Relaxed structures from a DFT study of interstitial O in a stack of amorphous HfO2 between Ru(0001) electrodes

They can include metastable forms and reference structures, such as a clean host or a free molecule. Learned potentials proposed many of the starting structures, and made any amorphous part.

A periodic cell (Hf43O87Ru75), relaxed in r2SCAN:
205
Lattice="9.7515 0 0 0.3751 9.7442 0 0.8912 0.2495 27.3937" pbc="T T T"
Ru 9.48 0.316 0.036
Ru 2.331 0.963 0.046
Ru 7.579 2.278 0.034
Ru 9.093 7.398 0.007
Ru 1.955 8.134 0.003
Ru 0.412 2.824 0.119
Ru 8.319 4.797 0.052
Ru 3.843 0.481 2.044
Ru 6.457 1.137 2.024
Ru 4.584 3.095 2.02
Ru 2.714 5.065 1.977
Ru 5.328 5.717 1.992
Ru 7.953 6.336 2.032
Ru 0.841 6.979 2.02
Ru 3.476 7.637 2.002
Ru 6.102 8.292 1.995
Ru 8.705 8.928 2.05
Ru 9.085 1.772 2.128
Ru 1.965 2.435 2.139
Ru 7.221 3.723 2.119
Ru 9.849 4.402 2.11
Ru 1.595 9.585 2.063
Ru 9.457 0.253 4.221
Ru 2.355 0.907 4.206
Ru 4.978 1.562 4.175
Ru 7.587 2.193 4.207
Ru 0.464 2.868 4.211
Ru 3.092 3.567 4.171
Ru 5.706 4.208 4.154
Ru 8.349 4.836 4.196
Ru 1.245 5.491 4.193
Ru 3.846 6.124 4.172
Ru 6.462 6.779 4.181
Ru 9.101 7.424 4.199
Ru 1.972 8.064 4.2
Ru 4.606 8.716 4.186
Ru 7.211 9.361 4.191
Ru 3.839 0.46 6.342
Ru 1.978 2.43 6.302
Ru 4.597 3.091 6.268
Ru 7.191 3.717 6.289
Ru 9.844 4.383 6.323
Ru 2.72 5.046 6.329
Ru 7.973 6.309 6.329
Ru 3.471 7.631 6.327
Ru 1.579 9.577 6.349
Ru 6.467 1.125 6.352
Ru 9.093 1.77 6.356
Ru 5.346 5.684 6.351
Ru 0.839 6.986 6.365
Ru 6.071 8.28 6.357
Ru 8.697 8.925 6.379
Ru 3.149 3.527 8.294
Ru 8.339 4.726 8.344
Ru 2.336 0.929 8.44
Ru 4.973 1.642 8.36
Ru 7.534 2.244 8.377
Ru 0.556 2.845 8.361
Ru 5.701 4.149 8.356
Ru 1.22 5.453 8.45
Ru 6.521 6.777 8.423
Ru 9.071 7.359 8.398
Ru 1.98 8.091 8.376
Ru 4.542 8.715 8.427
Ru 7.125 9.421 8.435
Ru 9.44 0.19 8.485
Ru 3.841 6.092 8.497
O 1.61 2.022 10.137
O 8.731 3.447 10.239
O 7.63 7.012 10.323
O 6.481 0.211 10.504
O 1.246 5.231 10.601
O 3.703 5.842 10.745
O 9.206 0.111 10.761
Hf 2.122 7.214 10.928
Hf 8.887 5.43 10.989
Hf 2.757 3.69 11.118
Hf 5.663 6.223 11.115
Hf 4.506 0.153 11.184
Hf 9.647 1.991 11.261
Hf 8.117 8.671 11.532
O 4.105 2.094 11.564
O 6.97 4.84 11.638
O 9.903 7.295 11.649
O 3.025 8.961 11.65
O 5.845 8.099 11.843
O 1.185 3.173 12.259
O 3.532 4.168 12.893
O 9.156 4.876 12.946
O 2.289 6.935 13.09
O 5.336 6.028 13.198
O 7.964 7.044 13.171
O 4.506 0.224 13.316
O 9.147 1.685 13.306
O 7.619 9.476 13.352
Hf 4.391 2.389 13.741
O 6.253 3.055 13.737
Hf 10.054 6.624 13.742
O 2.275 1.498 13.805
Hf 7.214 4.773 13.751
Hf 2.853 9.226 13.751
Hf 6.191 7.925 13.937
Hf 0.825 2.838 14.291
Hf 3.551 5.773 14.316
O 10.483 8.698 14.358
O 1.449 4.885 14.467
O 4.253 7.885 14.7
Hf 8.368 0.521 14.845
O 4.21 4.103 15.246
O 6.725 6.143 15.238
O 8.653 3.885 15.287
O 4.364 1.493 15.709
O 9.507 6.542 15.731
O 6.513 8.706 15.832
O 2.679 9.546 15.791
O 9.839 1.494 15.953
O 2.408 6.617 15.985
O 7.265 1.503 16.231
O 1.887 3.027 16.172
Hf 1.164 5.015 16.52
Hf 1.269 8.33 16.546
O 8.93 8.907 16.474
Hf 4.606 9.286 16.526
Hf 7.692 7.097 16.724
Hf 3.986 3.085 16.925
Hf 7.903 3.339 17.059
O 4.76 6.016 17.442
O 5.87 3.511 17.741
Hf 0.988 1.907 17.783
O 2.837 4.613 17.766
O 5.748 7.04 17.831
O 3.37 8.327 17.792
Hf 7.458 0.263 17.948
O 9.868 3.846 17.895
O 7.833 5.321 17.864
O 5.416 0.442 18.044
O 0.887 6.609 18.021
O 1.002 9.646 18.203
O 3.016 1.707 18.252
O 8.409 1.977 18.54
O 7.691 8.104 18.534
Hf 2.962 6.51 18.552
Hf 5.966 5.2 18.99
Hf 9.503 5.595 19.612
Hf 4.379 0.912 19.744
O 1.601 5.061 20.145
O 4.263 5.977 20.093
O 2.39 7.644 20.15
O 8.607 9.795 20.147
O 7.385 6.165 20.197
Hf 10.737 9.078 20.238
O 5.523 8.778 20.345
O 10.4 1.6 20.435
O 8.671 4.001 20.503
O 9.512 7.467 20.473
O 5.911 4.055 20.608
O 6.137 1.48 20.678
Hf 7.453 8.135 20.71
Hf 8.351 2.057 20.837
O 3.242 9.814 20.787
O 3.618 2.627 20.87
Hf 3.02 4.612 21.422
Hf 4.032 7.813 21.374
Hf 7.137 5.085 21.974
Hf 1.997 1.476 22.096
O 5.943 6.901 22.125
Hf 5.336 2.549 22.235
O 1.253 9.335 22.259
O 7.337 3.088 22.493
O 2.893 6.334 22.474
O 8.933 5.795 22.563
O 1.875 3.491 22.692
O 8.892 1.341 22.779
O 7.702 8.635 22.76
O 4.733 4.352 22.87
O 3.973 1.249 22.962
O 4.134 8.404 23.346
Hf 9.426 9.165 23.589
O 6.938 5.389 24.084
Hf 6.185 7.516 24.094
O 1.746 1.336 24.175
O 10.373 7.511 24.245
Hf 7.969 2.279 24.391
O 5.954 2.42 24.403
Hf 2.648 6.987 24.352
O 9.332 3.732 24.523
Hf 9.133 5.854 24.5
Hf 3.617 0.332 24.737
Hf 1.608 3.281 24.802
Hf 5.316 4.366 24.931
O 4.598 6.36 25.038
O 1.612 5.374 25.054
O 8.443 0.466 25.198
O 7.902 7.407 25.21
O 3.554 3.513 25.267
O 5.717 9.138 25.251
O 2.703 8.69 25.401
Ru 2.021 5.672 27.309
Ru 4.718 6.361 27.277
Ru 7.435 7.028 27.284
Ru 5.517 9.011 27.331
Ru 8.164 9.685 27.321
Ru 5.868 1.873 27.351
Ru 3.895 3.731 27.363
Ru 6.651 4.412 27.388

A periodic cell (Hf43O87Ru75), relaxed in r2SCAN:
205
Lattice="9.7515 0 0 0.3751 9.7442 0 0.8912 0.2495 27.3937" pbc="T T T"
Ru 2.072 0.918 0.038
Ru 8.817 7.337 0.006
Ru 7.323 2.237 0.06
Ru 0.175 2.781 0.096
Ru 5.523 4.113 0.056
Ru 8.071 4.736 0.066
Ru 3.57 0.436 2.045
Ru 4.317 3.047 2.047
Ru 2.453 5.017 1.986
Ru 5.058 5.667 2.03
Ru 0.582 6.935 1.999
Ru 3.203 7.591 1.997
Ru 5.834 8.248 2.015
Ru 8.445 8.893 2.049
Ru 1.313 9.542 2.039
Ru 6.196 1.093 2.051
Ru 8.821 1.736 2.115
Ru 1.692 2.402 2.115
Ru 9.579 4.356 2.106
Ru 7.694 6.287 2.05
Ru 6.954 3.683 2.15
Ru 9.184 0.218 4.208
Ru 2.064 0.868 4.194
Ru 4.693 1.52 4.186
Ru 7.312 2.149 4.216
Ru 9.92 2.844 4.21
Ru 2.802 3.52 4.192
Ru 5.416 4.159 4.189
Ru 8.081 4.8 4.213
Ru 0.96 5.442 4.186
Ru 3.554 6.084 4.182
Ru 6.177 6.746 4.188
Ru 8.83 7.394 4.191
Ru 1.698 8.028 4.189
Ru 4.318 8.674 4.187
Ru 6.938 9.317 4.201
Ru 3.545 0.44 6.329
Ru 6.162 1.09 6.348
Ru 1.643 2.397 6.291
Ru 4.286 3.053 6.284
Ru 6.914 3.68 6.32
Ru 5.059 5.664 6.346
Ru 7.66 6.321 6.303
Ru 0.566 6.942 6.326
Ru 1.298 9.539 6.331
Ru 8.806 1.74 6.357
Ru 9.569 4.364 6.352
Ru 2.442 4.998 6.377
Ru 3.169 7.588 6.351
Ru 5.792 8.262 6.353
Ru 8.431 8.903 6.376
Ru 4.698 1.585 8.337
Ru 7.942 4.803 8.306
Ru 2.05 0.932 8.371
Ru 7.234 2.196 8.38
Ru 9.834 2.862 8.415
Ru 2.783 3.401 8.38
Ru 5.449 4.129 8.375
Ru 6.19 6.692 8.385
Ru 8.797 7.322 8.379
Ru 1.648 8.036 8.359
Ru 6.893 9.386 8.442
Ru 9.203 0.22 8.454
Ru 1.003 5.481 8.466
Ru 3.592 6.064 8.456
Ru 4.256 8.674 8.454
O 2.295 2.143 10.13
O 8.376 6.797 10.289
O 6.54 0.165 10.499
O 9.413 3.001 10.473
O 4.04 8.558 10.532
O 9.196 0.284 10.564
O 3.724 5.978 10.601
O 1.299 5.481 10.659
Hf 9.084 4.921 10.948
Hf 2.255 7.545 11.044
Hf 4.682 0.463 11.071
Hf 2.945 3.973 11.126
Hf 8.361 8.602 11.3
Hf 0.772 1.521 11.458
Hf 5.577 5.894 11.577
O 4.344 2.379 11.685
O 7.148 4.768 11.785
O 6.42 7.698 11.818
O 10.073 7.652 12.041
O 2.264 9.577 11.968
O 1.596 3.298 12.391
O 4.128 4.644 12.671
O 9.387 5.041 12.953
O 4.802 0.203 13.098
O 2.641 7.082 13.105
O 9.672 1.6 13.349
O 8.006 9.382 13.265
O 5.762 6.129 13.684
Hf 4.694 2.506 13.751
O 6.585 2.978 13.804
Hf 6.409 8.16 13.832
Hf 10.214 6.698 13.858
Hf 2.958 9.351 13.911
O 2.669 1.619 13.99
Hf 7.572 4.7 13.954
O 8.126 6.929 14.252
Hf 1.154 2.941 14.416
Hf 3.802 5.969 14.438
O 0.995 8.694 14.528
O 1.786 5.056 14.583
O 4.471 8.094 14.651
Hf 8.697 0.552 14.812
O 9.091 3.728 15.178
O 4.316 4.082 15.159
O 4.695 1.511 15.678
O 7.127 5.108 15.874
O 6.613 8.481 15.889
O 10.173 1.446 16.002
O 9.886 6.52 15.989
O 2.881 9.499 15.985
O 7.566 1.526 16.163
O 2.89 6.767 16.2
O 2.143 3.113 16.306
O 9.075 8.902 16.407
Hf 4.87 9.393 16.526
Hf 7.805 6.925 16.646
Hf 1.331 8.322 16.641
Hf 1.588 5.108 16.714
Hf 4.239 3.094 16.949
Hf 8.086 3.478 16.957
O 5.532 6.512 17.716
Hf 1.152 1.935 17.849
O 6.08 3.509 17.78
O 3.357 4.761 17.825
Hf 7.723 0.245 17.902
O 10.107 3.928 17.892
O 5.742 0.552 18.007
O 8.124 5.352 18.096
O 1.342 6.686 18.134
O 3.226 1.769 18.242
O 4.032 8.765 18.219
O 1.17 9.624 18.233
Hf 3.554 6.784 18.436
O 7.813 8.022 18.433
O 8.615 2.021 18.49
Hf 6.199 5.167 19.024
Hf 4.501 0.725 19.643
Hf 9.682 5.501 19.687
O 8.792 9.747 20.043
O 4.465 5.986 20.108
O 2.618 7.558 20.106
O 1.69 4.795 20.228
Hf 1.194 8.974 20.234
O 7.454 6.161 20.339
O 0.798 1.562 20.401
O 5.694 8.671 20.404
O 8.692 3.95 20.483
O 9.683 7.401 20.489
O 6.267 1.38 20.669
O 5.862 4.014 20.674
Hf 7.647 8.14 20.661
Hf 8.452 2.011 20.785
O 3.373 9.728 20.814
O 3.725 2.479 20.878
Hf 3.278 4.551 21.295
Hf 4.17 7.75 21.438
Hf 2.129 1.447 22.043
Hf 7.112 5.04 22.052
Hf 5.424 2.415 22.217
O 1.377 9.277 22.239
O 5.929 6.807 22.299
O 3.006 6.23 22.445
O 7.4 3.02 22.491
O 8.95 5.653 22.598
O 8.98 1.295 22.727
O 2.062 3.45 22.688
O 7.847 8.559 22.726
O 4.838 4.233 22.923
O 4.059 1.158 23.018
O 4.146 8.327 23.417
Hf 9.55 9.135 23.551
O 1.773 1.286 24.138
O 10.378 7.4 24.122
O 6.977 5.325 24.185
Hf 6.171 7.428 24.214
Hf 2.643 6.889 24.3
Hf 8.051 2.206 24.355
O 6.038 2.342 24.442
O 9.376 3.669 24.546
Hf 9.143 5.795 24.521
Hf 3.558 0.231 24.741
Hf 1.66 3.248 24.675
Hf 5.341 4.246 24.943
O 1.585 5.326 25.085
O 4.571 6.264 25.071
O 8.615 0.433 25.2
O 3.544 3.481 25.294
O 7.92 7.358 25.322
O 5.69 9.101 25.312
O 2.6 8.595 25.364
Ru 1.783 5.616 27.302
Ru 4.493 6.316 27.286
Ru 7.183 6.963 27.339
Ru 10.081 0.516 27.378
Ru 5.619 1.816 27.374
Ru 3.674 3.68 27.379
Ru 2.604 8.333 27.368
Ru 5.28 8.954 27.354
Ru 7.897 9.617 27.362

A periodic cell (Hf43O86Ru75), relaxed in r2SCAN:
204
Lattice="9.7515 0 0 0.3751 9.7442 0 0.8912 0.2495 27.3937" pbc="T T T"
Ru 8.042 4.753 0.038
Ru 7.309 2.26 0.051
Ru 0.152 2.797 0.062
Ru 5.505 4.133 0.071
Ru 3.542 0.459 2.022
Ru 2.429 5.04 1.967
Ru 5.031 5.698 2.031
Ru 7.678 6.313 2.047
Ru 0.554 6.961 1.973
Ru 3.17 7.614 1.975
Ru 5.811 8.271 2.031
Ru 8.433 8.913 2.023
Ru 1.287 9.566 2.011
Ru 6.167 1.116 2.06
Ru 8.8 1.754 2.099
Ru 1.668 2.42 2.087
Ru 4.287 3.058 2.053
Ru 6.942 3.704 2.141
Ru 9.56 4.375 2.076
Ru 9.159 0.247 4.205
Ru 2.036 0.895 4.184
Ru 4.665 1.544 4.186
Ru 7.293 2.175 4.215
Ru 9.899 2.87 4.205
Ru 2.766 3.546 4.176
Ru 5.391 4.183 4.179
Ru 8.061 4.824 4.2
Ru 0.93 5.475 4.177
Ru 3.518 6.115 4.178
Ru 6.154 6.774 4.191
Ru 8.81 7.425 4.185
Ru 1.667 8.058 4.178
Ru 4.286 8.702 4.183
Ru 6.922 9.347 4.198
Ru 3.508 0.475 6.327
Ru 6.144 1.122 6.343
Ru 1.628 2.431 6.307
Ru 4.249 3.085 6.256
Ru 6.894 3.722 6.301
Ru 5.031 5.695 6.326
Ru 7.648 6.344 6.275
Ru 0.536 6.983 6.338
Ru 3.133 7.632 6.339
Ru 5.769 8.3 6.346
Ru 1.263 9.584 6.336
Ru 8.785 1.773 6.369
Ru 9.538 4.394 6.354
Ru 2.399 5.016 6.368
Ru 8.402 8.937 6.395
Ru 4.675 1.634 8.321
Ru 7.911 4.827 8.309
Ru 2.04 0.985 8.405
Ru 7.216 2.252 8.376
Ru 9.831 2.905 8.435
Ru 2.774 3.486 8.377
Ru 5.397 4.149 8.38
Ru 3.541 6.11 8.422
Ru 6.147 6.736 8.362
Ru 8.744 7.361 8.404
Ru 1.605 8.086 8.367
Ru 9.157 0.264 8.489
Ru 0.964 5.518 8.475
Ru 4.219 8.697 8.451
Ru 6.836 9.42 8.461
O 8.17 6.834 10.322
O 2.467 1.783 10.351
O 9.493 3.053 10.5
O 3.619 6.06 10.498
O 3.936 8.606 10.547
O 9.077 0.345 10.633
O 6.655 9.811 10.559
O 1.248 5.532 10.693
Hf 9.049 4.975 10.926
Hf 4.383 0.646 10.983
Hf 5.65 5.97 11.016
Hf 2.155 7.557 11.058
Hf 2.997 4.039 11.173
Hf 8.222 8.661 11.311
Hf 0.739 1.531 11.496
O 7.078 4.778 11.812
O 4.341 2.555 11.87
O 6.333 7.537 11.985
O 2.121 9.526 12.047
O 9.932 7.625 12.065
O 1.631 3.323 12.416
O 4.25 5.075 12.521
O 9.334 5.033 12.954
O 4.624 0.201 13.068
O 2.512 7.104 13.182
O 7.916 9.333 13.324
O 9.589 1.668 13.401
Hf 7.448 4.676 13.82
Hf 4.715 2.236 13.855
O 6.564 2.922 13.914
Hf 10.207 6.677 13.866
Hf 6.384 8.014 13.922
Hf 2.937 9.303 13.908
O 2.563 1.598 14.053
Hf 1.119 2.959 14.446
Hf 3.828 5.887 14.376
O 5.901 5.939 14.401
O 8.123 6.854 14.409
O 1.731 5.03 14.639
O 4.449 8.01 14.638
O 0.917 8.744 14.581
Hf 8.666 0.522 14.818
O 4.179 3.901 15.05
O 8.867 3.894 15.248
O 4.642 1.353 15.765
O 6.661 8.558 15.905
O 9.938 6.577 16.033
O 2.876 9.474 15.989
O 10.037 1.591 16.068
O 7.498 1.444 16.201
O 2.843 6.769 16.262
O 2.082 3.114 16.383
O 9.105 8.928 16.493
Hf 7.942 7.089 16.628
Hf 4.839 9.227 16.603
Hf 1.365 8.323 16.677
Hf 1.552 5.115 16.788
Hf 4.159 3.028 16.921
Hf 8.146 3.279 17.025
O 7.807 5.287 17.501
O 6.059 3.472 17.611
O 5.42 6.633 17.597
O 3.415 4.745 17.838
Hf 1.133 1.935 17.946
Hf 7.667 0.212 17.959
O 5.691 0.487 18.041
O 10.053 3.948 17.989
O 1.312 6.627 18.243
O 3.202 1.796 18.319
O 3.925 8.76 18.3
O 1.216 9.622 18.285
O 7.825 7.983 18.437
O 8.667 1.916 18.512
Hf 3.452 6.79 18.481
Hf 6.117 5.208 18.79
Hf 4.507 0.75 19.689
O 4.52 6.069 20.047
Hf 9.842 5.422 20.077
O 7.47 6.072 20.087
O 8.76 9.698 20.073
O 2.571 7.526 20.215
O 8.559 3.864 20.315
O 1.843 4.69 20.338
Hf 1.192 8.989 20.308
O 5.738 8.72 20.398
O 0.813 1.578 20.46
O 5.731 4.058 20.53
O 9.679 7.418 20.56
O 6.32 1.41 20.679
Hf 7.633 8.019 20.683
Hf 8.462 1.926 20.835
O 3.4 9.711 20.849
O 3.831 2.392 20.959
Hf 3.579 4.497 21.276
Hf 4.221 7.755 21.415
Hf 7.104 4.946 21.849
Hf 2.217 1.449 22.1
O 6.117 6.835 22.138
O 9.09 5.495 22.213
Hf 5.53 2.307 22.322
O 1.4 9.353 22.285
O 3.264 6.132 22.436
O 7.5 3.01 22.454
O 2.278 3.434 22.736
O 7.868 8.541 22.732
O 8.867 1.121 22.781
O 5.083 4.205 22.875
O 4.164 1.089 23.102
O 4.235 8.277 23.385
O 10.617 7.221 23.657
Hf 9.618 8.999 23.656
O 7.192 5.391 24.021
Hf 6.469 7.481 24.082
O 1.889 1.286 24.177
Hf 9.359 5.737 24.206
O 9.558 3.638 24.337
Hf 2.836 6.784 24.283
Hf 8.216 2.177 24.403
O 6.205 2.356 24.457
Hf 1.836 3.236 24.737
Hf 3.973 9.846 24.774
Hf 5.564 4.32 24.951
O 4.796 6.285 25.018
O 8.364 7.452 25.01
O 1.613 5.338 25.079
O 3.717 3.671 25.241
O 8.87 0.422 25.288
O 2.538 8.51 25.273
O 5.809 9.024 25.276
Ru 10.025 0.532 27.326
Ru 3.693 3.71 27.345
Ru 1.763 5.635 27.286
Ru 4.494 6.346 27.272
Ru 2.574 8.341 27.325
Ru 5.273 8.957 27.334
Ru 2.961 1.182 27.39
Ru 5.59 1.826 27.369
Ru 7.125 6.956 27.386
Ru 9.655 7.597 27.361
Ru 7.862 9.622 27.379

A periodic cell (Hf43O87Ru75), relaxed in HSE06:
205
Lattice="9.7515 0 0 0.3751 9.7442 0 0.8912 0.2495 27.3937" pbc="T T T"
Ru 4.72 1.566 0.049
Ru 2.753 3.421 0.048
Ru 6.279 6.718 0.001
Ru 1.695 8.088 0.032
Ru 4.36 8.705 0.02
Ru 6.984 9.366 0.03
Ru 9.174 0.269 0.058
Ru 2.032 0.915 0.101
Ru 7.296 2.236 0.123
Ru 5.508 4.105 0.111
Ru 8.039 4.74 0.128
Ru 8.792 7.335 0.07
Ru 0.166 2.774 0.161
Ru 2.429 5.012 2.023
Ru 0.566 6.931 2.033
Ru 3.182 7.587 2.03
Ru 3.55 0.434 2.08
Ru 6.184 1.093 2.081
Ru 8.801 1.74 2.147
Ru 4.3 3.049 2.076
Ru 9.556 4.355 2.145
Ru 5.04 5.669 2.058
Ru 7.673 6.279 2.078
Ru 5.812 8.25 2.05
Ru 8.425 8.894 2.082
Ru 1.294 9.54 2.073
Ru 1.669 2.4 2.162
Ru 6.937 3.677 2.195
Ru 9.167 0.216 4.221
Ru 2.049 0.852 4.203
Ru 4.68 1.518 4.197
Ru 7.303 2.136 4.23
Ru 9.889 2.848 4.22
Ru 2.789 3.532 4.201
Ru 5.393 4.17 4.191
Ru 8.07 4.805 4.227
Ru 0.947 5.437 4.196
Ru 3.537 6.077 4.188
Ru 6.157 6.745 4.191
Ru 8.817 7.397 4.199
Ru 1.681 8.034 4.201
Ru 4.3 8.682 4.195
Ru 6.925 9.316 4.21
Ru 3.534 0.443 6.313
Ru 6.141 1.095 6.337
Ru 8.798 1.737 6.347
Ru 1.623 2.403 6.265
Ru 4.273 3.056 6.26
Ru 6.9 3.678 6.322
Ru 9.558 4.365 6.344
Ru 5.045 5.668 6.325
Ru 7.644 6.331 6.287
Ru 0.554 6.941 6.305
Ru 3.157 7.591 6.336
Ru 5.775 8.265 6.332
Ru 1.281 9.537 6.319
Ru 2.434 5.006 6.359
Ru 8.422 8.904 6.36
Ru 2.03 0.956 8.328
Ru 4.69 1.601 8.3
Ru 7.204 2.188 8.338
Ru 2.749 3.38 8.342
Ru 5.46 4.132 8.324
Ru 7.902 4.825 8.273
Ru 6.179 6.688 8.335
Ru 8.795 7.315 8.334
Ru 1.641 8.019 8.317
Ru 9.199 0.216 8.425
Ru 9.832 2.856 8.378
Ru 1.015 5.491 8.433
Ru 3.581 6.081 8.416
Ru 4.246 8.679 8.409
Ru 6.879 9.399 8.4
O 2.323 2.149 10.073
O 8.383 6.757 10.216
O 6.539 0.133 10.446
O 9.442 3.009 10.417
O 9.2 0.286 10.522
O 3.759 5.977 10.545
O 4.054 8.568 10.474
O 1.333 5.483 10.607
Hf 9.13 4.92 10.928
Hf 4.69 0.473 11.019
Hf 2.283 7.546 10.995
Hf 2.966 3.972 11.082
Hf 8.375 8.581 11.233
Hf 0.788 1.519 11.402
Hf 5.607 5.871 11.551
O 4.36 2.386 11.658
O 7.189 4.765 11.757
O 6.457 7.67 11.787
O 2.286 9.582 11.928
O 10.083 7.631 11.989
O 1.615 3.292 12.341
O 4.142 4.659 12.626
O 9.416 5.044 12.928
O 4.816 0.196 13.045
O 2.657 7.091 13.065
O 8.034 9.37 13.223
O 9.703 1.599 13.307
Hf 4.715 2.5 13.727
O 5.787 6.121 13.65
O 6.598 2.995 13.778
Hf 10.239 6.709 13.826
Hf 6.44 8.153 13.793
Hf 7.601 4.705 13.934
Hf 2.989 9.353 13.868
O 2.695 1.625 13.958
O 8.153 6.922 14.23
Hf 1.176 2.942 14.38
Hf 3.82 5.971 14.396
O 1.024 8.696 14.496
O 1.806 5.063 14.552
O 4.5 8.093 14.602
Hf 8.733 0.549 14.773
O 9.11 3.724 15.149
O 4.33 4.08 15.125
O 4.721 1.512 15.657
O 7.163 5.115 15.86
O 6.63 8.46 15.86
O 2.92 9.492 15.944
O 10.21 1.448 15.954
O 9.92 6.532 15.968
O 7.605 1.527 16.132
O 2.926 6.767 16.16
O 2.166 3.123 16.279
O 9.11 8.91 16.378
Hf 4.898 9.39 16.502
Hf 7.844 6.93 16.627
Hf 1.373 8.324 16.613
Hf 1.628 5.123 16.686
Hf 4.264 3.103 16.927
Hf 8.106 3.49 16.936
Hf 1.176 1.944 17.803
O 6.105 3.517 17.773
O 3.382 4.769 17.801
O 5.547 6.499 17.758
Hf 7.757 0.258 17.866
O 10.135 3.949 17.861
O 5.768 0.541 17.991
O 8.137 5.358 18.099
O 1.4 6.702 18.102
O 3.255 1.784 18.225
O 4.051 8.765 18.195
O 1.213 9.633 18.204
O 8.667 2.031 18.444
O 7.841 8.032 18.394
Hf 3.586 6.779 18.455
Hf 6.224 5.16 19.052
Hf 4.516 0.698 19.628
Hf 9.7 5.484 19.666
O 8.816 9.776 19.984
O 4.469 5.981 20.149
O 2.649 7.573 20.115
O 1.705 4.8 20.227
Hf 1.219 8.985 20.21
O 0.811 1.544 20.411
O 7.439 6.168 20.386
O 9.703 7.4 20.427
O 5.694 8.645 20.417
O 8.719 3.944 20.47
Hf 7.687 8.164 20.616
O 6.255 1.367 20.669
O 5.868 4.015 20.703
Hf 8.479 2.017 20.787
O 3.394 9.736 20.826
O 3.714 2.487 20.91
Hf 3.264 4.56 21.335
Hf 4.174 7.756 21.48
Hf 2.132 1.45 22.06
Hf 7.057 5.066 22.11
Hf 5.41 2.4 22.215
O 1.406 9.261 22.231
O 5.915 6.838 22.415
O 7.384 3.015 22.492
O 2.986 6.237 22.483
O 7.984 8.636 22.587
O 9.051 1.361 22.725
O 2.049 3.45 22.724
O 8.885 5.645 22.683
O 4.826 4.215 22.955
O 4.046 1.143 23.051
O 4.096 8.306 23.487
Hf 9.588 9.171 23.532
O 1.754 1.286 24.165
O 10.314 7.408 24.196
Hf 8.043 2.213 24.339
O 6.912 5.281 24.26
Hf 2.567 6.891 24.339
Hf 6.015 7.348 24.369
O 6.026 2.321 24.454
O 9.345 3.675 24.631
Hf 9.068 5.804 24.598
Hf 1.629 3.253 24.707
Hf 3.513 0.227 24.781
Hf 5.302 4.171 24.988
O 8.568 0.452 25.171
O 1.551 5.324 25.153
O 4.471 6.201 25.154
O 3.503 3.434 25.367
O 7.815 7.338 25.375
O 2.571 8.58 25.432
O 5.621 9.088 25.388
Ru 4.453 6.298 27.341
Ru 1.758 5.602 27.356
